Relaxed structures from a DFT study of Ga on Si's site at the extrinsic stacking fault on (111) in SiC (F-43m)

They can include metastable forms and reference structures, such as a clean host or a free molecule. Learned potentials proposed many of the starting structures, and made any amorphous part.

A guest at one site (C120GaSi119, charge -1), relaxed in r2SCAN:
240
Lattice="9.2414 -5.3355 0 0 10.671 0 0 0 25.1666" pbc="T T T"
Si 3.081 -0.015 -0.002
Si 1.527 2.676 -0.002
Si 4.634 2.676 -0.002
C 3.081 -0.103 1.841
C 1.451 2.719 1.841
C 4.71 2.719 1.841
C 7.684 -2.663 1.879
C 0.005 0.003 1.879
C 6.156 0.003 1.879
C 9.229 0.012 1.879
C 7.718 2.672 1.879
C 3.081 5.33 1.879
C 6.174 5.348 1.879
C 1.536 7.986 1.879
C 4.625 7.986 1.879
Si 6.161 -3.557 2.502
Si 9.238 -3.542 2.495
Si 4.61 -0.899 2.495
Si 7.695 -0.885 2.502
Ga 3.081 1.779 2.505
Si 6.165 1.793 2.495
Si 1.526 4.442 2.495
Si 4.635 4.442 2.495
Si 7.708 4.45 2.502
Si 0 7.114 2.502
Si 3.081 7.106 2.502
Si 1.551 9.772 2.495
C 6.161 -3.557 4.397
C 1.541 -0.888 4.395
C 4.62 -0.888 4.395
C 7.701 -0.889 4.395
C 0.001 1.778 4.395
C 6.16 1.778 4.395
C 1.541 4.445 4.395
C 4.62 4.445 4.395
C 7.702 4.447 4.395
C 0 7.114 4.397
C 3.081 7.113 4.395
C 3.081 1.779 4.507
Si 7.705 -4.445 5.016
Si 3.081 -1.775 5.015
Si 6.158 -1.776 5.016
Si 1.549 0.895 5.032
Si 4.612 0.894 5.032
Si 7.698 0.891 5.016
Si 3.081 3.547 5.032
Si 0.003 3.556 5.015
Si 6.159 3.556 5.015
Si 1.541 6.221 5.016
Si 4.62 6.221 5.016
Si 0.003 8.895 5.016
C 3.081 -1.778 6.912
C 6.162 -1.779 6.913
C 1.53 0.884 6.93
C 4.631 0.884 6.93
C 7.702 0.888 6.913
C 0.001 3.557 6.912
C 3.081 3.569 6.93
C 6.16 3.557 6.912
C 9.24 3.557 6.913
C 1.541 6.226 6.913
C 4.62 6.226 6.913
C 7.701 6.224 6.913
Si 4.621 -2.666 7.533
Si 7.702 -2.668 7.533
Si 3.081 0.002 7.538
Si 6.164 -0.001 7.541
Si 1.542 2.667 7.538
Si 4.62 2.667 7.538
Si 7.7 2.667 7.533
Si 0.001 5.335 7.533
Si 3.081 5.339 7.541
Si 6.16 5.335 7.533
Si 9.239 5.334 7.541
Si 1.54 8.005 7.533
C 4.621 -2.667 9.427
C 7.702 -2.668 9.427
C 3.081 -0.001 9.431
C 6.165 -0.002 9.433
C 1.54 2.668 9.431
C 4.622 2.668 9.431
C 7.701 2.667 9.427
C 0.001 5.335 9.427
C 3.081 5.34 9.433
C 6.16 5.335 9.427
C 9.238 5.333 9.433
C 1.54 8.004 9.427
Si 6.161 -3.557 10.055
Si 1.539 -0.889 10.057
Si 4.622 -0.889 10.057
Si 7.703 -0.89 10.058
Si 0 1.778 10.057
Si 3.081 1.779 10.057
Si 6.162 1.778 10.057
Si 1.541 4.447 10.057
Si 4.62 4.447 10.057
Si 7.699 4.445 10.057
Si 0 7.114 10.055
Si 3.081 7.117 10.057
C 6.161 -3.557 11.952
C 1.54 -0.889 11.953
C 4.621 -0.889 11.953
C 7.703 -0.89 11.953
C 0 1.778 11.953
C 3.081 1.779 11.953
C 6.162 1.778 11.953
C 1.541 4.447 11.953
C 4.621 4.447 11.953
C 7.7 4.446 11.953
C 0 7.114 11.952
C 3.081 7.116 11.953
Si 4.621 -2.667 12.575
Si 7.702 -2.668 12.575
Si 0 0 12.575
Si 3.081 0 12.575
Si 6.162 0 12.575
Si 1.54 2.668 12.575
Si 4.621 2.668 12.575
Si 7.701 2.667 12.575
Si 0.001 5.336 12.575
Si 3.081 5.336 12.575
Si 6.161 5.336 12.575
Si 1.54 8.004 12.575
C 4.621 -2.668 14.463
C 7.701 -2.668 14.463
C 0 0 14.463
C 3.081 0 14.462
C 6.161 0 14.463
C 1.54 2.668 14.462
C 4.621 2.668 14.462
C 7.702 2.668 14.463
C 0 5.336 14.463
C 3.081 5.336 14.463
C 6.161 5.336 14.463
C 1.54 8.003 14.463
Si 7.701 -4.446 15.095
Si 3.081 -1.778 15.095
Si 6.161 -1.778 15.095
Si 1.541 0.889 15.095
Si 4.621 0.889 15.095
Si 7.702 0.889 15.095
Si 0 3.557 15.095
Si 3.081 3.557 15.095
Si 6.161 3.557 15.095
Si 1.54 6.225 15.095
Si 4.621 6.225 15.095
Si 0 8.893 15.095
C 7.701 -4.446 16.986
C 3.081 -1.778 16.987
C 6.161 -1.778 16.986
C 1.541 0.89 16.986
C 4.621 0.89 16.986
C 7.701 0.889 16.986
C 0 3.557 16.986
C 3.081 3.557 16.986
C 6.161 3.557 16.986
C 1.54 6.225 16.986
C 4.621 6.225 16.986
C 0 8.893 16.986
Si 4.621 -2.668 17.615
Si 7.701 -2.668 17.615
Si 0.001 0 17.614
Si 3.081 0 17.615
Si 6.161 0 17.614
Si 1.541 2.668 17.614
Si 4.621 2.668 17.615
Si 7.702 2.668 17.615
Si 0 5.336 17.615
Si 3.081 5.335 17.614
Si 6.161 5.336 17.615
Si 1.54 8.003 17.615
C 4.621 -2.668 19.498
C 7.701 -2.667 19.498
C 0.001 0.001 19.496
C 3.081 0 19.497
C 6.16 0.001 19.496
C 1.541 2.668 19.497
C 4.621 2.668 19.497
C 7.702 2.668 19.498
C 0 5.336 19.498
C 3.081 5.334 19.496
C 6.161 5.336 19.498
C 1.541 8.003 19.498
Si 6.161 -3.557 20.131
Si 1.541 -0.889 20.13
Si 4.621 -0.889 20.13
Si 7.699 -0.888 20.128
Si 0.001 1.779 20.13
Si 3.081 1.779 20.132
Si 6.161 1.779 20.13
Si 1.541 4.446 20.13
Si 4.621 4.446 20.13
Si 7.703 4.448 20.128
Si 0 7.114 20.131
Si 3.081 7.112 20.128
C 6.161 -3.557 22.013
C 1.541 -0.889 22.011
C 4.62 -0.889 22.011
C 7.697 -0.887 22.008
C 0.001 1.779 22.011
C 3.081 1.779 22.013
C 6.161 1.779 22.011
C 1.54 4.446 22.011
C 4.621 4.445 22.011
C 7.706 4.449 22.008
C 0 7.114 22.013
C 3.081 7.109 22.008
Si 7.704 -4.445 22.646
Si 6.159 -1.777 22.646
Si 9.237 -1.775 22.641
Si 7.699 0.891 22.646
Si 6.166 3.56 22.641
Si 1.54 6.222 22.646
Si 4.621 6.222 22.646
Si 0.002 8.894 22.646
Si 3.081 8.887 22.641
Si 1.542 0.89 22.65
Si 4.62 0.89 22.65
Si 3.081 3.556 22.65
C 7.704 -4.443 24.528
C 6.157 -1.777 24.528
C 9.231 -1.772 24.512
C 1.542 0.89 24.529
C 4.619 0.89 24.529
C 7.698 0.892 24.528
C 3.081 3.555 24.529
C 6.172 3.563 24.512
C 1.539 6.221 24.528
C 4.622 6.221 24.528
C 0.004 8.894 24.528
C 3.081 8.88 24.512
Si 7.699 -2.663 25.16
Si 0.006 0.003 25.162
Si 6.156 0.003 25.162
Si 9.237 0 25.16
Si 7.704 2.672 25.16
Si 3.081 5.329 25.162
Si 6.166 5.336 25.16
Si 1.543 7.999 25.16
Si 4.618 7.999 25.16

A guest at one site (C120GaSi119, charge -1), relaxed in r2SCAN:
240
Lattice="9.2414 -5.3355 0 0 10.671 0 0 0 25.1666" pbc="T T T"
C 4.62 -2.667 1.88
C 7.702 -2.668 1.879
C 3.079 0 1.879
C 6.161 0 1.881
C 1.54 2.667 1.879
C 4.621 2.668 1.88
C 7.702 2.669 1.879
C 0 5.335 1.88
C 3.081 5.336 1.881
C 6.162 5.336 1.879
C 1.54 8.005 1.879
C 0 0 1.992
Si 6.164 -3.558 2.5
Si 1.531 -0.884 2.516
Si 4.617 -0.888 2.501
Si 7.702 -0.893 2.501
Si 0 1.769 2.516
Si 3.078 1.777 2.5
Si 6.164 1.781 2.501
Si 1.54 4.443 2.501
Si 4.624 4.448 2.501
Si 7.71 4.452 2.516
Si 0 7.117 2.5
Si 3.078 7.117 2.501
C 6.162 -3.557 4.397
C 1.55 -0.895 4.415
C 4.622 -0.89 4.397
C 7.702 -0.888 4.397
C 0 1.79 4.415
C 3.08 1.778 4.397
C 6.16 1.779 4.397
C 1.54 4.448 4.397
C 4.62 4.445 4.397
C 7.691 4.441 4.415
C 0 7.115 4.397
C 3.082 7.114 4.397
Si 7.702 -4.447 5.023
Si 3.083 -1.78 5.026
Si 6.162 -1.779 5.018
Si 1.539 0.889 5.023
Si 4.62 0.889 5.018
Si 7.701 0.891 5.018
Si 0 3.56 5.026
Si 3.079 3.557 5.018
Si 6.158 3.556 5.026
Si 1.541 6.226 5.018
Si 4.622 6.224 5.018
Si 0 8.894 5.023
C 7.701 -4.446 6.917
C 3.084 -1.78 6.919
C 6.162 -1.778 6.913
C 1.541 0.89 6.917
C 4.62 0.889 6.913
C 7.701 0.89 6.913
C 0 3.562 6.919
C 3.08 3.557 6.913
C 6.157 3.555 6.919
C 1.541 6.226 6.913
C 4.621 6.224 6.913
C 0 8.892 6.917
Si 4.623 -2.669 7.538
Si 7.702 -2.667 7.537
Si 0 0 7.537
Si 3.081 -0.001 7.537
Si 6.161 0 7.535
Si 1.54 2.669 7.537
Si 4.619 2.667 7.538
Si 7.7 2.668 7.537
Si 0 5.338 7.538
Si 3.081 5.336 7.535
Si 6.161 5.335 7.537
Si 1.541 8.004 7.537
C 4.622 -2.668 9.428
C 7.701 -2.667 9.428
C 0 0 9.428
C 3.081 0 9.428
C 6.161 0 9.426
C 1.54 2.668 9.428
C 4.619 2.667 9.428
C 7.701 2.668 9.428
C 0 5.337 9.428
C 3.081 5.336 9.426
C 6.161 5.336 9.428
C 1.541 8.003 9.428
Si 6.162 -3.557 10.058
Si 1.54 -0.889 10.057
Si 4.621 -0.889 10.057
Si 7.701 -0.888 10.057
Si 0 1.779 10.057
Si 3.08 1.778 10.058
Si 6.16 1.779 10.057
Si 1.54 4.447 10.057
Si 4.62 4.446 10.057
Si 7.701 4.446 10.057
Si 0 7.115 10.058
Si 3.081 7.114 10.057
C 6.161 -3.557 11.951
C 1.54 -0.889 11.951
C 4.621 -0.889 11.95
C 7.701 -0.889 11.951
C 0 1.779 11.951
C 3.08 1.779 11.951
C 6.161 1.779 11.95
C 1.54 4.447 11.951
C 4.621 4.446 11.95
C 7.701 4.446 11.951
C 0 7.115 11.951
C 3.081 7.114 11.95
Si 4.621 -2.668 12.576
Si 7.701 -2.668 12.576
Si 0 0 12.576
Si 3.081 0 12.576
Si 6.161 0 12.576
Si 1.54 2.668 12.576
Si 4.621 2.668 12.576
Si 7.701 2.668 12.576
Si 0 5.336 12.576
Si 3.081 5.336 12.576
Si 6.161 5.336 12.576
Si 1.54 8.003 12.576
C 4.621 -2.668 14.461
C 7.701 -2.668 14.46
C 0 0 14.461
C 3.081 0 14.46
C 6.161 0 14.461
C 1.541 2.668 14.46
C 4.621 2.668 14.461
C 7.701 2.668 14.46
C 0 5.336 14.461
C 3.081 5.336 14.461
C 6.161 5.336 14.46
C 1.54 8.003 14.46
Si 7.701 -4.446 15.096
Si 3.08 -1.778 15.095
Si 6.161 -1.778 15.096
Si 1.54 0.889 15.096
Si 4.621 0.889 15.096
Si 7.701 0.889 15.096
Si 0 3.557 15.095
Si 3.081 3.557 15.096
Si 6.161 3.557 15.095
Si 1.54 6.225 15.096
Si 4.621 6.225 15.096
Si 0 8.893 15.096
C 7.701 -4.446 16.985
C 3.079 -1.778 16.983
C 6.161 -1.778 16.985
C 1.54 0.889 16.984
C 4.621 0.89 16.985
C 7.701 0.889 16.985
C 0 3.556 16.983
C 3.081 3.557 16.985
C 6.162 3.558 16.983
C 1.54 6.225 16.985
C 4.621 6.225 16.985
C 0 8.893 16.984
Si 4.619 -2.666 17.613
Si 7.702 -2.668 17.615
Si 0 0 17.617
Si 3.08 0 17.615
Si 6.161 0 17.616
Si 1.54 2.668 17.615
Si 4.623 2.669 17.613
Si 7.701 2.668 17.615
Si 0 5.333 17.613
Si 3.081 5.336 17.616
Si 6.162 5.336 17.615
Si 1.54 8.004 17.615
C 4.617 -2.665 19.492
C 7.701 -2.668 19.496
C 0 0 19.497
C 3.08 0.001 19.496
C 6.161 0 19.498
C 1.541 2.667 19.496
C 4.625 2.67 19.492
C 7.702 2.668 19.496
C 0 5.331 19.492
C 3.081 5.336 19.498
C 6.162 5.337 19.496
C 1.539 8.004 19.496
Si 6.156 -3.554 20.126
Si 1.539 -0.888 20.135
Si 4.619 -0.888 20.131
Si 7.701 -0.891 20.131
Si 0 1.777 20.135
Si 3.086 1.782 20.126
Si 6.163 1.78 20.131
Si 1.54 4.444 20.131
Si 4.623 4.448 20.131
Si 7.702 4.447 20.135
Si 0 7.108 20.126
Si 3.078 7.115 20.131
C 6.15 -3.55 21.997
C 1.539 -0.888 22.014
C 4.618 -0.886 22.012
C 7.7 -0.893 22.012
C 0 1.777 22.014
C 3.092 1.785 21.997
C 6.165 1.78 22.012
C 1.541 4.443 22.012
C 4.624 4.449 22.012
C 7.703 4.448 22.014
C 0 7.102 21.997
C 3.077 7.115 22.012
Si 7.688 -4.438 22.65
Si 3.075 -1.775 22.647
Si 6.156 -1.778 22.645
Si 1.554 0.897 22.65
Si 4.623 0.894 22.644
Si 7.704 0.885 22.645
Si 0 3.551 22.647
Si 3.086 3.557 22.645
Si 6.166 3.56 22.647
Si 1.538 6.221 22.645
Si 4.618 6.229 22.645
Si 0 8.877 22.65
C 7.612 -4.394 24.493
C 3.076 -1.775 24.53
C 6.148 -1.766 24.53
C 1.63 0.941 24.493
C 4.638 0.894 24.53
C 7.697 0.872 24.53
C 0 3.551 24.53
C 3.093 3.57 24.53
C 6.166 3.56 24.53
C 1.545 6.208 24.53
C 4.604 6.23 24.53
C 0 8.79 24.493
Si 7.687 -2.672 25.147
Si 3.084 0.015 25.147
Si 1.555 2.664 25.147
Si 7.712 2.658 25.147
Si 6.158 5.35 25.147
Si 1.529 7.993 25.147
Si 4.614 -2.664 25.153
Ga 0 0 25.157
Si 6.161 0 25.154
Si 4.628 2.672 25.153
Si 0 5.328 25.153
Si 3.081 5.336 25.154
